Relaxed crystal structures

HfSeS (P3m1), relaxed in r2SCAN+rVV10:
{"group": "P3m1", "cell": {"a": 3.69, "c": 6.049}, "sites": [["Hf", "1a", 0, 0, 0], ["Se", "1b", "1/3", "2/3", 0.2656], ["S", "1c", "2/3", "1/3", 0.7708]]}

HfTeSe2 (P21/m), relaxed in r2SCAN+rVV10:
{"group": "P2_1/m", "cell": {"a": 5.433, "b": 3.814, "c": 9.921, "beta": 100.27}, "sites": [["Hf", "2e", 0.2017, 0.25, 0.3495], ["Se", "2e", 0.0861, 0.25, 0.7983], ["Te", "2e", 0.6342, 0.25, 0.848], ["Se", "2e", 0.7311, 0.25, 0.4525]]}

HfTiSe6 (Pm), relaxed in r2SCAN+rVV10:
{"group": "Pm", "cell": {"a": 5.37, "b": 3.644, "c": 9.369, "beta": 97.71}, "sites": [["Hf", "1a", 0.214, 0, 0.343], ["Ti", "1b", 0.7854, 0.5, 0.6551], ["Se", "1a", 0.0414, 0, 0.8171], ["Se", "1a", 0.6122, 0, 0.8223], ["Se", "1b", 0.9483, 0.5, 0.1708], ["Se", "1b", 0.3868, 0.5, 0.1632], ["Se", "1a", 0.7384, 0, 0.4517], ["Se", "1b", 0.264, 0.5, 0.5548]]}

HfSe2S3 (P21/m), relaxed in r2SCAN+rVV10:
{"group": "P2_1/m", "cell": {"a": 3.56, "b": 11.801, "c": 6.895, "beta": 104.4}, "sites": [["Hf", "2e", 0.3342, 0.25, 0.6273], ["S", "2e", 0.7085, 0.25, 0.3605], ["Se", "4f", 0.9584, 0.1503, 0.8855], ["S", "4f", 0.2732, 0.4479, 0.4399]]}

HfSe2S3 (Cmcm), relaxed in r2SCAN+rVV10:
{"group": "Cmcm", "cell": {"a": 3.549, "b": 13.505, "c": 11.546}, "sites": [["Hf", "4c", 0, 0.3264, 0.25], ["S", "4c", 0, 0.6912, 0.25], ["Se", "8f", 0, 0.9501, 0.1474], ["S", "8f", 0, 0.2254, 0.4447]]}

HfTe2Se3 (Cmcm), relaxed in r2SCAN:
{"group": "Cmcm", "cell": {"a": 3.804, "b": 14.195, "c": 13.774}, "sites": [["Hf", "4c", 0, 0.3105, 0.25], ["Se", "4c", 0, 0.6719, 0.25], ["Se", "8f", 0, 0.9219, 0.164], ["Te", "8f", 0, 0.206, 0.4369]]}

HfSe2S3 (Cmcm), relaxed in r2SCAN+rVV10:
{"group": "Cmcm", "cell": {"a": 3.559, "b": 13.083, "c": 12.407}, "sites": [["Hf", "4c", 0, 0.3191, 0.25], ["S", "4c", 0, 0.6781, 0.25], ["S", "8f", 0, 0.9374, 0.1655], ["Se", "8f", 0, 0.213, 0.4415]]}
